Relaxed structures: amorphous Hf47Al40La13 oxide

A learned potential made each cell by melting and quenching, and DFT then relaxed it at 0 K.

A cell of the glass, with its volume free (Al15Hf17La5O64), relaxed in r2SCAN+rVV10:
101
Lattice="10.8224 0 0 0 10.8224 0 0 0 10.8224" pbc="T T T"
O 0.164 6.961 0.079
O 7.701 2.455 0.264
O 6.185 5.162 0.271
O 6.277 9.291 0.274
O 4.814 1.998 0.35
O 9.044 4.675 0.361
Hf 4.343 5.72 0.693
Al 9.344 10.481 0.669
La 4.122 9.438 0.982
La 7.371 7.253 1.183
O 9.224 8.847 1.191
O 10.719 0.518 1.437
O 3.06 4.498 1.456
Al 10.624 7.879 1.485
O 2.5 0.353 1.576
Hf 6.439 1.91 1.707
Hf 3.083 2.483 1.691
La 9.742 2.8 1.666
O 8.209 0.502 2.007
O 4.902 7.074 2.14
O 1.228 8.297 2.439
O 1.191 2.828 2.482
O 5.01 3.167 2.563
O 5.771 0.36 2.891
O 9.93 6.984 2.873
O 7.644 2.952 2.984
O 7.298 8.594 3.199
O 7.693 5.769 3.395
O 3.799 9.192 3.519
La 1.111 10.48 3.617
O 3.266 1.624 3.657
Hf 7.592 10.473 3.719
Al 4.375 7.533 3.784
Hf 0.871 6.87 3.971
Al 1.099 3.155 4.201
Al 7.553 4.205 4.204
O 3.008 6.425 4.187
O 0.084 4.637 4.268
Hf 4.474 3.192 4.438
Hf 8.418 7.357 4.367
Hf 4.346 0.053 4.502
O 9.464 9.59 4.473
O 0.152 1.734 4.772
O 2.63 3.802 4.962
O 5.972 4.45 5.047
O 5.547 7.408 5.135
O 1.292 8.41 5.163
O 5.24 1.767 5.433
O 8.699 3.465 5.418
O 10.133 6.929 5.404
O 5.979 10.132 5.395
O 8.294 0.729 5.513
Al 2.88 5.415 5.643
O 2.892 10.767 5.85
Al 9.656 1.968 5.979
Hf 9.996 4.911 6.111
Al 5.976 5.933 6.085
O 7.921 5.927 6.051
O 7.799 8.532 6.121
O 1.278 5.752 6.157
Al 9 9.95 6.206
Al 5.979 8.778 6.579
O 4.243 5.607 6.723
Hf 0.764 7.624 6.953
O 10.625 3.16 7.08
La 6.49 1.376 7.272
O 9.878 8.882 7.423
O 9.682 0.531 7.495
O 4.278 8.79 7.462
O 6.178 7.039 7.604
O 10.19 6.309 7.832
Hf 8.304 7.27 7.79
Hf 3.057 10.473 7.842
O 1.468 9.224 7.856
O 2.493 3.355 8.035
O 6.696 9.85 8.009
O 4.366 1.126 8.265
O 2.219 6.686 8.257
Al 0.088 10.219 8.299
O 1.341 0.869 8.38
O 8.162 2.58 8.417
Hf 4.219 7.017 8.427
Al 0.846 2.677 8.539
O 5.754 3.421 8.679
Al 2.224 4.97 8.726
O 8.201 5.469 8.85
Al 9.125 1.355 9.133
Hf 4.026 2.738 9.369
O 0.716 4.4 9.384
O 3.755 4.996 9.597
O 8.077 7.987 9.61
Al 7.222 9.55 9.662
Hf 7.323 3.963 9.815
O 10.531 2.039 9.906
Hf 10.1 5.638 9.852
O 8.288 0.092 10.044
O 10.668 10.116 10.028
O 2.884 10.181 9.952
O 4.209 7.429 10.354
O 2.306 2.347 10.564
Hf 1.36 0.528 10.689

A cell of the glass, with its volume free (Al15Hf18La5O66), relaxed in r2SCAN+rVV10:
104
Lattice="10.8457 0 0 0 10.8457 0 0 0 10.8457" pbc="T T T"
O 8.205 9.46 0.42
La 0.848 1.474 0.503
Al 3.242 6.168 0.476
La 10.735 7.941 0.533
O 8.42 3.897 0.793
Hf 6.266 8.77 0.923
O 9.086 1.296 0.955
Hf 4.956 3.476 1
O 2.467 10.333 0.952
O 3.124 2.519 1.227
Hf 7.912 5.833 1.297
O 5.774 5.246 1.577
Al 8.724 10.589 1.84
O 4.415 8.35 1.879
O 0.001 3.182 2.233
O 3.225 5.924 2.197
O 6.772 2.26 2.284
O 9.502 6.584 2.337
O 9.962 9.473 2.374
Hf 8.827 2.781 2.513
O 6.799 7.485 2.536
O 7.025 10.159 2.524
O 4.472 0.657 2.717
Hf 3.245 9.856 2.831
Al 3.341 2.08 2.915
Hf 4.868 6.576 3.004
O 1.976 0.78 3.144
Al 6.159 0.786 3.074
O 7.896 4.639 3.115
O 4.704 3.32 3.163
O 1.569 8.627 3.209
O 8.944 0.802 3.304
Al 10.83 9.24 3.824
Hf 0.736 3.781 3.975
Al 9.387 6.317 4.06
O 5.136 9.263 4.137
Hf 6.463 3.598 4.219
Hf 7.032 8.699 4.259
O 2.508 2.859 4.369
O 10.526 7.659 4.643
O 6.294 1.197 4.746
O 8.379 2.721 4.659
O 9.997 4.805 4.746
O 5.723 5.529 4.687
O 3.738 7.175 4.724
O 1.71 5.376 4.779
Hf 1.714 7.314 4.825
O 7.999 6.969 4.882
O 0.056 2.21 4.964
O 2.845 10.073 5.003
O 0.012 10.454 5.148
Hf 1.78 0.997 5.201
Hf 9.081 0.806 5.29
O 8.093 9.825 5.636
O 5.44 3.236 5.973
Al 9.241 3.643 6.017
La 3.65 4.716 6.006
Hf 4.211 8.882 6.009
Al 6.899 6.177 6.13
O 6.199 8.039 6.062
Al 5.25 1.363 6.162
O 3.441 1.542 6.355
O 7.696 4.537 6.356
O 1.991 8.07 6.618
O 5.09 10.499 6.863
O 9.308 1.887 6.955
O 10.553 4.025 7.244
Al 7.663 8.795 7.183
O 1.186 1.186 7.359
O 6.294 1.653 7.622
O 5.61 5.579 7.553
O 7.747 7.026 7.634
O 4.186 7.855 7.748
La 0.407 9.679 7.801
Al 10.809 2.44 7.996
Hf 6.194 3.628 7.99
O 2.47 5.404 8.049
Al 2.872 1.776 8.061
O 8.973 9.523 8.14
O 4.049 3.281 8.171
La 9.592 5.794 8.497
O 6.494 9.096 8.547
O 0.299 7.531 8.678
Hf 5.745 0.108 8.814
Hf 5.749 7.201 8.836
Hf 2.382 7.318 8.752
O 7.941 3.984 8.896
O 3.732 0.69 9.182
O 1.739 2.784 9.155
Al 2.877 4.134 9.174
O 2.298 9.3 9.23
O 7.573 0.594 9.634
O 10.095 2.272 9.592
Al 8.832 10.207 9.767
O 4.115 7.099 10.075
Hf 8.19 2.488 10.223
O 6.012 2.852 10.206
O 10.56 10.286 10.156
Al 3.333 10.177 10.308
O 3.702 4.59 10.633
O 9.211 6.384 10.65
O 5.09 9.951 10.6
O 1.701 6.635 10.676
O 6.677 7.144 10.712

A cell of the glass, with its volume free (Al15Hf17La5O64), relaxed in r2SCAN+rVV10:
101
Lattice="10.7104 0 0 0 10.7104 0 0 0 10.7104" pbc="T T T"
O 4.024 5.959 0.04
O 6.134 1.135 0.065
O 8.935 0.693 0.643
O 10.162 4.816 0.61
O 2.766 2.56 0.666
O 4.24 9.014 0.887
O 5.187 3.404 0.984
O 7.532 4.225 1.104
O 1.423 7.33 1.131
O 0.562 10.303 1.129
Hf 7.275 10.266 1.092
Hf 4.333 1.405 1.209
Hf 3.331 4.441 1.207
Hf 2.287 9.139 1.172
O 9.277 6.924 1.695
O 6.619 8.358 1.727
Al 8.929 5.142 1.832
O 3.077 0.226 2.258
Hf 10.067 0.558 2.37
Al 6.272 4.32 2.439
O 5.963 0.396 2.5
O 0.762 2.031 2.516
O 1.961 4.796 2.609
O 8.568 9.766 2.622
O 3.699 2.673 2.882
O 4.678 5.112 2.854
Al 0.699 3.653 3.113
O 7.484 5.619 3.143
Hf 8.045 7.698 3.083
O 2.526 8.473 3.123
O 9.921 4.527 3.244
La 0.94 6.863 3.35
La 4.725 8.947 3.298
O 6.643 3.021 3.582
Hf 2.404 1.433 3.828
O 8.957 1.663 3.787
O 0.425 10.651 4.087
Hf 6.95 1.08 4.214
O 9.593 7.59 4.301
Hf 3.56 4.268 4.393
O 1.604 3.25 4.595
O 6.883 7.854 4.871
La 8.386 4.09 5.011
O 2.684 6.012 5.037
O 2.963 10.528 4.954
Al 9.792 0.75 5.186
O 5.79 10.291 5.205
O 3.84 2.369 5.301
O 8.315 10.509 5.251
Al 1.402 9.906 5.64
O 4.376 8.185 5.677
O 0.949 8.162 5.768
O 5.035 4.657 5.884
O 6.896 2.131 6
Al 10.002 7.446 5.97
O 10.387 5.702 6.089
Al 7.332 9.296 6.125
Al 4.217 10.037 6.169
O 9.395 2.192 6.343
O 0.341 0.353 6.401
Hf 5.928 6.687 6.351
Hf 2.733 7.324 6.533
Hf 5.054 2.689 6.797
O 7.546 5.484 6.873
O 8.94 8.415 6.927
O 2.616 9.451 7.101
O 4.556 0.691 7.277
Al 7.973 1.438 7.423
Al 0.574 4.92 7.38
Al 0.062 1.677 7.515
O 6.58 8.142 7.505
O 7.29 10.47 7.61
O 0.913 3.22 7.718
O 4.371 6.695 7.746
O 1.969 5.923 7.811
O 3.737 3.239 8.284
O 6.512 2.114 8.426
O 9.388 1.111 8.527
Al 8.274 5.426 8.489
O 1.388 0.73 8.62
Al 8.112 8.642 8.562
O 10.14 5.251 8.691
Al 2.783 10.111 8.816
Hf 3.693 5.172 8.893
O 4.433 9.301 8.889
Hf 5.676 0.148 8.957
O 5.786 4.774 9.187
O 8.376 3.798 9.3
O 8.06 6.94 9.351
Hf 2.194 2.444 9.482
O 9.563 9.155 9.51
O 3.651 0.805 9.887
Al 10.063 3.816 9.94
O 1.657 9.225 9.855
O 6.992 9.494 9.925
Hf 10.525 0.1 9.953
O 2.161 4.474 10.046
O 0.24 2.332 10.202
Hf 6.617 3.291 10.175
La 5.566 7.598 10.18
La 10.552 7.096 10.314

A cell of the glass, with its volume free (Al15Hf18La5O66), relaxed in r2SCAN+rVV10:
104
Lattice="11.0519 0 0 0 11.0519 0 0 0 11.0519" pbc="T T T"
O 10.305 10.378 0.146
O 1.8 10.098 0.18
O 4.661 10.561 0.399
O 0.657 1.792 0.51
O 1.687 7.068 0.522
Hf 2.139 3.336 0.662
O 6.214 3.551 0.849
O 0.358 4.335 0.77
Al 6.403 10.923 0.782
Al 10.407 2.911 0.944
O 8.682 7.546 1.189
O 8.314 0.418 1.258
O 3.267 4.969 1.314
O 5.448 7.063 1.645
Hf 4.53 8.9 1.554
Hf 7.603 2.289 1.727
Hf 5.323 5.117 1.734
O 6.541 9.358 1.796
O 6.02 1.073 2.122
O 0.172 8.369 2.055
La 10.038 5.672 2.18
O 9.383 3.354 2.292
Al 1.614 7.381 2.281
O 2.033 2.888 2.613
La 9.53 10.002 2.599
Hf 7.162 7.613 2.657
O 3.101 8.028 2.843
O 7.164 5.432 2.97
O 4.317 10.227 3.077
O 1.221 5.97 3.233
Hf 2.576 4.532 3.541
O 4.514 4.946 3.615
Al 5.438 0.439 3.656
O 7.574 2.587 3.843
O 10.096 0.766 3.925
O 8.451 8.416 3.961
Al 8.025 4.27 4.189
O 5.835 7.998 4.227
O 7.115 10.927 4.209
O 4.386 1.647 4.319
O 9.511 5.214 4.357
Hf 3.579 9.055 4.609
La 1.401 1.168 4.665
O 1.986 10.115 4.881
Hf 8.494 1.098 5.111
O 2.488 3.491 5.204
Hf 7.126 9.176 5.517
O 5.066 10.123 5.518
Al 4.033 2.689 5.613
La 5.51 6.044 5.663
O 7.423 4.575 5.849
O 3.55 7.535 5.986
O 8.842 10.334 6.088
O 9.146 2.646 6.268
O 5.07 3.81 6.403
La 9.356 6.118 6.444
O 7.45 7.369 6.362
O 0.109 0.71 6.626
O 6.623 1.31 6.633
O 3.595 1.487 6.871
O 10.642 8.159 6.933
Hf 5.153 0.024 7.282
Hf 6.818 3.196 7.336
Hf 10.415 10.056 7.482
O 6.542 9.596 7.562
O 0.41 5.844 7.682
Al 3.69 7.751 7.718
Hf 10.385 2.229 7.791
O 1.325 2.968 7.892
O 5.003 6.634 8.137
O 3.835 9.468 8.066
Al 0.549 7.494 8.325
Hf 3.213 2.277 8.703
O 8.327 2.253 8.701
Al 0.876 4.51 8.659
O 7.409 4.761 8.688
O 2.35 7.145 8.738
O 5.295 3.094 8.845
O 8.929 9.907 8.779
O 10.283 3.937 8.993
Al 7.39 9.084 8.991
O 0.729 9.237 8.966
O 4.588 0.659 9.106
O 10.5 0.775 9.179
Al 6.226 6.021 9.247
O 2.099 0.776 9.435
O 7.42 7.377 9.536
Al 8.67 3.856 9.765
O 2.259 4.494 9.789
O 10.362 7.304 9.868
Hf 3.416 10.232 9.92
Hf 8.609 0.509 10.175
Hf 3.22 6.332 10.43
O 7.133 10.088 10.379
Al 0.693 0.37 10.49
Al 5.469 2.566 10.527
O 5.145 5.602 10.605
Al 8.779 6.87 10.59
O 3.885 8.256 10.708
O 6.728 1.399 10.776
O 3.726 2.482 10.831
O 9.012 2.522 11.021
O 8.697 5.185 10.963
Hf 0.361 8.677 11.018
